Relaxed structures from a DFT study of SiH3I adsorbed on Si-terminated C49-TiSi2(021) (axes a < c < b)

They can include metastable forms and reference structures, such as a clean host or a free molecule. Learned potentials proposed many of the starting structures, and made any amorphous part.

A slab (H3ISi61Ti30), relaxed in rev-vdW-DF2 with the first 50 atoms held:
95
Lattice="11.7086 0 0 -1.6479 11.592 0 0 0 27.5" pbc="T T F"
Si 1.822 2.099 6
Si 10.859 4.418 6
Si 8.188 6.736 6
Si 5.517 9.055 6
Si 2.845 11.373 6
Si 8.806 2.053 6.371
Si 6.135 4.371 6.371
Si 3.464 6.689 6.371
Si 0.793 9.008 6.371
Si 9.83 11.326 6.371
Ti 7.108 0.096 7.026
Ti 4.437 2.414 7.026
Ti 1.766 4.732 7.026
Ti -0.906 7.051 7.026
Ti 8.132 9.369 7.026
Ti 11.299 2.226 7.299
Ti 8.627 4.544 7.299
Ti 5.956 6.863 7.299
Ti 3.285 9.181 7.299
Ti 0.614 11.499 7.299
Si 9.6 0.269 7.954
Si 6.929 2.587 7.954
Si 4.258 4.906 7.954
Si 1.586 7.224 7.954
Si -1.085 9.543 7.954
Si 4.876 0.222 8.325
Si 2.205 2.541 8.325
Si -0.466 4.859 8.325
Si 8.571 7.177 8.325
Si 5.9 9.496 8.325
Si 0.732 0.844 9.162
Si 9.77 3.162 9.162
Si 7.098 5.481 9.162
Si 4.427 7.799 9.162
Si 1.756 10.117 9.162
Si 7.717 0.797 9.533
Si 5.045 3.115 9.533
Si 2.374 5.434 9.533
Si -0.297 7.752 9.533
Si 8.74 10.07 9.533
Ti 3.347 1.158 10.188
Ti 0.676 3.477 10.188
Ti 9.713 5.795 10.188
Ti 7.042 8.114 10.188
Ti 4.371 10.432 10.188
Ti 10.209 0.97 10.46
Ti 7.538 3.289 10.46
Ti 4.866 5.607 10.46
Ti 2.195 7.926 10.46
Ti -0.476 10.244 10.46
Si 5.843 1.336 11.134
Si 3.176 3.655 11.134
Si 0.501 5.969 11.147
Si 9.538 8.295 11.132
Si 6.866 10.611 11.133
Si 1.151 1.323 11.508
Si 10.181 3.635 11.51
Si 7.516 5.959 11.506
Si 4.832 8.273 11.512
Si 2.168 10.587 11.515
Si 8.713 1.944 12.324
Si 6.046 4.265 12.321
Si 3.354 6.577 12.332
Si 0.697 8.884 12.334
Si 9.74 11.223 12.322
Si 3.932 1.824 12.809
Si 1.272 4.14 12.827
Si 10.285 6.481 12.814
Si 7.618 8.788 12.802
Si 4.949 11.099 12.808
Ti 11.258 2.163 13.327
Ti 8.577 4.495 13.334
Ti 5.923 6.81 13.319
Ti 0.567 11.456 13.332
Ti 3.237 9.124 13.355
Ti 6.465 2.048 13.61
Ti 3.805 4.369 13.618
Ti 10.151 9.017 13.608
Ti 7.486 11.322 13.61
Ti 1.113 6.681 13.683
Si -0.621 4.688 14.272
Si 4.803 0.135 14.371
Si 2.143 2.441 14.373
Si 8.466 7.098 14.356
Si 5.824 9.406 14.365
Si 8.884 2.137 14.643
Si 6.227 4.462 14.638
Si 3.608 6.813 14.635
Si 0.89 9.157 14.642
Si 9.91 11.426 14.64
H 1.473 6.463 15.535
H 10.587 6.898 16.322
Si 0.322 6.651 16.572
H 0.911 7.729 17.426
I 0.557 4.525 17.836

A slab (H3ISi61Ti30), relaxed in rev-vdW-DF2 with the first 50 atoms held:
95
Lattice="11.7086 0 0 -1.6479 11.592 0 0 0 27.5" pbc="T T F"
Si 1.822 2.099 6
Si 10.859 4.418 6
Si 8.188 6.736 6
Si 5.517 9.055 6
Si 2.845 11.373 6
Si 8.806 2.053 6.371
Si 6.135 4.371 6.371
Si 3.464 6.689 6.371
Si 0.793 9.008 6.371
Si 9.83 11.326 6.371
Ti 7.108 0.096 7.026
Ti 4.437 2.414 7.026
Ti 1.766 4.732 7.026
Ti -0.906 7.051 7.026
Ti 8.132 9.369 7.026
Ti 11.299 2.226 7.299
Ti 8.627 4.544 7.299
Ti 5.956 6.863 7.299
Ti 3.285 9.181 7.299
Ti 0.614 11.499 7.299
Si 9.6 0.269 7.954
Si 6.929 2.587 7.954
Si 4.258 4.906 7.954
Si 1.586 7.224 7.954
Si -1.085 9.543 7.954
Si 4.876 0.222 8.325
Si 2.205 2.541 8.325
Si -0.466 4.859 8.325
Si 8.571 7.177 8.325
Si 5.9 9.496 8.325
Si 0.732 0.844 9.162
Si 9.77 3.162 9.162
Si 7.098 5.481 9.162
Si 4.427 7.799 9.162
Si 1.756 10.117 9.162
Si 7.717 0.797 9.533
Si 5.045 3.115 9.533
Si 2.374 5.434 9.533
Si -0.297 7.752 9.533
Si 8.74 10.07 9.533
Ti 3.347 1.158 10.188
Ti 0.676 3.477 10.188
Ti 9.713 5.795 10.188
Ti 7.042 8.114 10.188
Ti 4.371 10.432 10.188
Ti 10.209 0.97 10.46
Ti 7.538 3.289 10.46
Ti 4.866 5.607 10.46
Ti 2.195 7.926 10.46
Ti -0.476 10.244 10.46
Si 5.847 1.343 11.135
Si 3.174 3.652 11.134
Si 0.499 5.972 11.133
Si 9.538 8.296 11.136
Si 6.872 10.62 11.153
Si 1.141 1.321 11.515
Si 10.181 3.631 11.514
Si 7.514 5.95 11.508
Si 4.81 8.237 11.483
Si 2.164 10.595 11.507
Si 8.714 1.942 12.328
Si 6.039 4.247 12.315
Si 3.355 6.562 12.328
Si 0.684 8.896 12.319
Si 9.726 11.215 12.325
Si 3.922 1.824 12.818
Si 1.256 4.141 12.804
Si 10.291 6.465 12.802
Si 7.628 8.78 12.848
Si 4.941 11.106 12.838
Ti 11.25 2.177 13.341
Ti 8.583 4.492 13.323
Ti 5.911 6.77 13.316
Ti 3.202 9.118 13.308
Ti 0.567 11.441 13.327
Ti 6.484 2.036 13.602
Ti 3.792 4.362 13.615
Ti 1.114 6.68 13.613
Ti 10.15 9.006 13.619
Ti 7.485 11.377 13.661
Si -0.555 4.761 14.347
Si 5.674 9.238 14.256
Si 4.771 0.141 14.373
Si 2.115 2.447 14.364
Si 8.499 7.052 14.365
Si 6.224 4.445 14.633
Si 3.55 6.792 14.642
Si 0.877 9.095 14.632
Si 9.952 11.433 14.632
Si 8.856 2.173 14.742
H 7.464 11.393 15.622
Si 6.53 10.258 16.144
H 7.427 9.39 16.96
H 5.528 10.989 16.967
I 9.289 2.694 17.204

A slab (H3ISi61Ti30), relaxed in rev-vdW-DF2 with the first 50 atoms held:
95
Lattice="11.7086 0 0 -1.6479 11.592 0 0 0 27.5" pbc="T T F"
Si 1.822 2.099 6
Si 10.859 4.418 6
Si 8.188 6.736 6
Si 5.517 9.055 6
Si 2.845 11.373 6
Si 8.806 2.053 6.371
Si 6.135 4.371 6.371
Si 3.464 6.689 6.371
Si 0.793 9.008 6.371
Si 9.83 11.326 6.371
Ti 7.108 0.096 7.026
Ti 4.437 2.414 7.026
Ti 1.766 4.732 7.026
Ti -0.906 7.051 7.026
Ti 8.132 9.369 7.026
Ti 11.299 2.226 7.299
Ti 8.627 4.544 7.299
Ti 5.956 6.863 7.299
Ti 3.285 9.181 7.299
Ti 0.614 11.499 7.299
Si 9.6 0.269 7.954
Si 6.929 2.587 7.954
Si 4.258 4.906 7.954
Si 1.586 7.224 7.954
Si -1.085 9.543 7.954
Si 4.876 0.222 8.325
Si 2.205 2.541 8.325
Si -0.466 4.859 8.325
Si 8.571 7.177 8.325
Si 5.9 9.496 8.325
Si 0.732 0.844 9.162
Si 9.77 3.162 9.162
Si 7.098 5.481 9.162
Si 4.427 7.799 9.162
Si 1.756 10.117 9.162
Si 7.717 0.797 9.533
Si 5.045 3.115 9.533
Si 2.374 5.434 9.533
Si -0.297 7.752 9.533
Si 8.74 10.07 9.533
Ti 3.347 1.158 10.188
Ti 0.676 3.477 10.188
Ti 9.713 5.795 10.188
Ti 7.042 8.114 10.188
Ti 4.371 10.432 10.188
Ti 10.209 0.97 10.46
Ti 7.538 3.289 10.46
Ti 4.866 5.607 10.46
Ti 2.195 7.926 10.46
Ti -0.476 10.244 10.46
Si 5.844 1.338 11.137
Si 3.174 3.656 11.136
Si 0.501 5.973 11.136
Si 9.538 8.292 11.136
Si 6.867 10.611 11.136
Si 1.148 1.323 11.516
Si 10.185 3.641 11.516
Si 7.514 5.959 11.515
Si 4.843 8.279 11.515
Si 2.172 10.596 11.516
Si 8.714 1.946 12.327
Si 6.042 4.263 12.316
Si 3.371 6.584 12.328
Si 0.7 8.902 12.327
Si 9.739 11.22 12.327
Si 3.925 1.825 12.816
Si 1.254 4.143 12.815
Si 10.29 6.46 12.813
Si 7.619 8.778 12.813
Si 4.949 11.098 12.815
Ti 11.251 2.17 13.338
Ti 8.574 4.489 13.334
Ti 5.907 6.805 13.331
Ti 3.236 9.126 13.338
Ti 0.566 11.444 13.336
Ti 6.461 2.053 13.618
Ti 3.796 4.367 13.616
Ti 1.117 6.685 13.614
Ti 10.153 9.001 13.614
Ti 7.485 11.32 13.615
Si 4.794 0.129 14.367
Si 2.123 2.448 14.368
Si -0.552 4.76 14.364
Si 8.483 7.074 14.363
Si 5.816 9.398 14.367
Si 8.888 2.145 14.643
Si 6.212 4.459 14.648
Si 3.546 6.781 14.644
Si 0.87 9.1 14.643
Si 9.912 11.417 14.643
H 9.369 3.861 17.186
H 9.676 6.295 17.377
I 6.591 5.383 17.884
Si 9.051 5.085 17.971
H 9.417 4.918 19.403

A slab (H3ISi61Ti30), relaxed in rev-vdW-DF2 with the first 50 atoms held:
95
Lattice="11.7086 0 0 -1.6479 11.592 0 0 0 27.5" pbc="T T F"
Si 1.822 2.099 6
Si 10.859 4.418 6
Si 8.188 6.736 6
Si 5.517 9.055 6
Si 2.845 11.373 6
Si 8.806 2.053 6.371
Si 6.135 4.371 6.371
Si 3.464 6.689 6.371
Si 0.793 9.008 6.371
Si 9.83 11.326 6.371
Ti 7.108 0.096 7.026
Ti 4.437 2.414 7.026
Ti 1.766 4.732 7.026
Ti -0.906 7.051 7.026
Ti 8.132 9.369 7.026
Ti 11.299 2.226 7.299
Ti 8.627 4.544 7.299
Ti 5.956 6.863 7.299
Ti 3.285 9.181 7.299
Ti 0.614 11.499 7.299
Si 9.6 0.269 7.954
Si 6.929 2.587 7.954
Si 4.258 4.906 7.954
Si 1.586 7.224 7.954
Si -1.085 9.543 7.954
Si 4.876 0.222 8.325
Si 2.205 2.541 8.325
Si -0.466 4.859 8.325
Si 8.571 7.177 8.325
Si 5.9 9.496 8.325
Si 0.732 0.844 9.162
Si 9.77 3.162 9.162
Si 7.098 5.481 9.162
Si 4.427 7.799 9.162
Si 1.756 10.117 9.162
Si 7.717 0.797 9.533
Si 5.045 3.115 9.533
Si 2.374 5.434 9.533
Si -0.297 7.752 9.533
Si 8.74 10.07 9.533
Ti 3.347 1.158 10.188
Ti 0.676 3.477 10.188
Ti 9.713 5.795 10.188
Ti 7.042 8.114 10.188
Ti 4.371 10.432 10.188
Ti 10.209 0.97 10.46
Ti 7.538 3.289 10.46
Ti 4.866 5.607 10.46
Ti 2.195 7.926 10.46
Ti -0.476 10.244 10.46
Si 5.843 1.338 11.136
Si 3.174 3.654 11.134
Si 0.499 5.976 11.133
Si 9.539 8.292 11.137
Si 6.869 10.609 11.134
Si 1.149 1.322 11.516
Si 10.186 3.641 11.516
Si 7.515 5.96 11.516
Si 4.843 8.28 11.516
Si 2.172 10.598 11.517
Si 8.716 1.948 12.328
Si 6.044 4.266 12.326
Si 3.373 6.585 12.327
Si 0.701 8.901 12.324
Si 9.737 11.22 12.322
Si 3.924 1.822 12.824
Si 1.253 4.148 12.801
Si 10.291 6.46 12.816
Si 7.62 8.779 12.814
Si 4.952 11.099 12.806
Ti 11.254 2.168 13.339
Ti 8.58 4.488 13.338
Ti 5.907 6.808 13.337
Ti 3.235 9.128 13.34
Ti 0.565 11.443 13.34
Ti 6.462 2.048 13.613
Ti 3.789 4.367 13.61
Ti 1.119 6.683 13.613
Ti 10.156 9.005 13.614
Ti 7.484 11.322 13.615
Si 4.81 0.117 14.366
Si 2.103 2.46 14.354
Si -0.544 4.759 14.366
Si 8.488 7.082 14.367
Si 5.815 9.402 14.365
Si 8.887 2.145 14.644
Si 6.215 4.465 14.641
Si 3.544 6.781 14.644
Si 0.872 9.094 14.64
Si 9.906 11.417 14.641
H 4.416 2.363 17.089
I 2.15 0.102 17.669
H 2.279 3.357 17.8
Si 3.274 2.279 18.037
H 3.742 2.29 19.45

A slab (H3ISi61Ti30), relaxed in rev-vdW-DF2 with the first 50 atoms held:
95
Lattice="11.7086 0 0 -1.6479 11.592 0 0 0 27.5" pbc="T T F"
Si 1.822 2.099 6
Si 10.859 4.418 6
Si 8.188 6.736 6
Si 5.517 9.055 6
Si 2.845 11.373 6
Si 8.806 2.053 6.371
Si 6.135 4.371 6.371
Si 3.464 6.689 6.371
Si 0.793 9.008 6.371
Si 9.83 11.326 6.371
Ti 7.108 0.096 7.026
Ti 4.437 2.414 7.026
Ti 1.766 4.732 7.026
Ti -0.906 7.051 7.026
Ti 8.132 9.369 7.026
Ti 11.299 2.226 7.299
Ti 8.627 4.544 7.299
Ti 5.956 6.863 7.299
Ti 3.285 9.181 7.299
Ti 0.614 11.499 7.299
Si 9.6 0.269 7.954
Si 6.929 2.587 7.954
Si 4.258 4.906 7.954
Si 1.586 7.224 7.954
Si -1.085 9.543 7.954
Si 4.876 0.222 8.325
Si 2.205 2.541 8.325
Si -0.466 4.859 8.325
Si 8.571 7.177 8.325
Si 5.9 9.496 8.325
Si 0.732 0.844 9.162
Si 9.77 3.162 9.162
Si 7.098 5.481 9.162
Si 4.427 7.799 9.162
Si 1.756 10.117 9.162
Si 7.717 0.797 9.533
Si 5.045 3.115 9.533
Si 2.374 5.434 9.533
Si -0.297 7.752 9.533
Si 8.74 10.07 9.533
Ti 3.347 1.158 10.188
Ti 0.676 3.477 10.188
Ti 9.713 5.795 10.188
Ti 7.042 8.114 10.188
Ti 4.371 10.432 10.188
Ti 10.209 0.97 10.46
Ti 7.538 3.289 10.46
Ti 4.866 5.607 10.46
Ti 2.195 7.926 10.46
Ti -0.476 10.244 10.46
Si 5.845 1.338 11.136
Si 3.173 3.655 11.136
Si 0.501 5.974 11.136
Si 9.538 8.292 11.136
Si 6.867 10.612 11.137
Si 1.148 1.323 11.516
Si 10.185 3.641 11.515
Si 7.514 5.96 11.515
Si 4.843 8.278 11.516
Si 2.172 10.597 11.516
Si 8.714 1.944 12.317
Si 6.043 4.266 12.328
Si 3.371 6.583 12.327
Si 0.701 8.902 12.327
Si 9.738 11.22 12.328
Si 3.925 1.825 12.814
Si 1.253 4.141 12.812
Si 10.29 6.46 12.813
Si 7.62 8.78 12.815
Si 4.948 11.098 12.816
Ti 11.245 2.171 13.334
Ti 8.579 4.487 13.331
Ti 5.908 6.808 13.338
Ti 3.237 9.126 13.336
Ti 0.566 11.444 13.338
Ti 6.468 2.049 13.616
Ti 3.789 4.366 13.614
Ti 1.116 6.682 13.614
Ti 10.156 9.002 13.615
Ti 7.485 11.327 13.618
Si 4.794 0.13 14.368
Si 2.12 2.442 14.364
Si -0.554 4.756 14.362
Si 8.488 7.08 14.367
Si 5.818 9.402 14.367
Si 8.884 2.141 14.648
Si 6.217 4.463 14.644
Si 3.541 6.782 14.643
Si 0.874 9.099 14.643
Si 9.912 11.419 14.643
H 0.361 1.576 17.197
H 0.655 4.012 17.366
I 9.283 3.086 17.883
Si 0.036 2.804 17.971
H 0.405 2.653 19.404
